CsLi2As (Pmmn)

This crystal was built from CsLi2Sb (Pmmn; itself a constructed crystal) by replacing Sb by As.

The geometry is from PBEsol (VASP, 520 eV cutoff) under symmetry constraints. Single-point runs followed with the hybrid HSE06 (VASP). Values from the machine-learned potential PET-OMat-S and r2SCAN (VASP) follow a separate relaxation.

Computing times, on virtual CPUs of a shared AMD EPYC server
Method | k-points | One run
PBEsol (VASP) | 6×4×4 | 94 s on 1 CPU
r2SCAN (VASP) | 6×4×4 | 6.5 min on 1 CPU
mTASK (VASP) | 6×4×4 | 5.1 min on 1 CPU
DD-RSH-CAM (VASP) | 3×2×2 | 1.9 min on 2 CPUs
HSE06 (VASP) | 3×2×2 | 2.5 min on 2 CPUs
PET-OMat-S | n/a | under 1 s on 1 CPU
One run is the wall time to compute the 8-atom cell from scratch, at fixed geometry with those k-points, plus any analysis of its bands, orbitals and charges, which differs between methods. One run of DD-RSH-CAM (VASP) leaves out the run for its permittivity.

{"space_group": "Pmmn (No. 59, origin choice 1)", "abc_angstrom": [4.468, 6.974, 6.693], "angles": [90, 90, 90], "sites": [["Li", "4e", 0, 0.1869, 0.4202], ["As", "2b", 0.5, 0, 0.3682], ["Cs", "2a", 0, 0, 0.9058]]}

At 0 K, PBEsol finds no imaginary vibration at the zone centre, though PET-OMat-S finds it unstable, with imaginary vibration at the zone centre (down to 32i cm⁻¹).

Property | Method and value
Band gap (eV) | PBEsol gives 0.77, HSE06 gives 1.51, r2SCAN gives 1.14
Formation energy (eV/atom) | PBEsol gives −0.589, PET-OMat-S gives −0.589, r2SCAN gives −0.728
Volume per atom (Å³) | PBEsol gives 26.07, PET-OMat-S gives 27.45, r2SCAN gives 26.91
Bulk modulus (GPa) | PBEsol gives 20
Harmonic-mean electron mass (m_e) | PBEsol gives 0.219, r2SCAN gives 0.269
Shear modulus (GPa) | PBEsol gives 12
Debye temperature from elasticity (K) | PBEsol gives 204
Highest TO phonon at Γ (cm⁻¹) | PBEsol gives 445, PET-OMat-S gives 425

In PBEsol the gap is direct; the valence edge is mainly As p; the conduction edge is mainly As s and Cs s. mTASK in the program VASP disagrees on the band gap, giving 3.50 eV.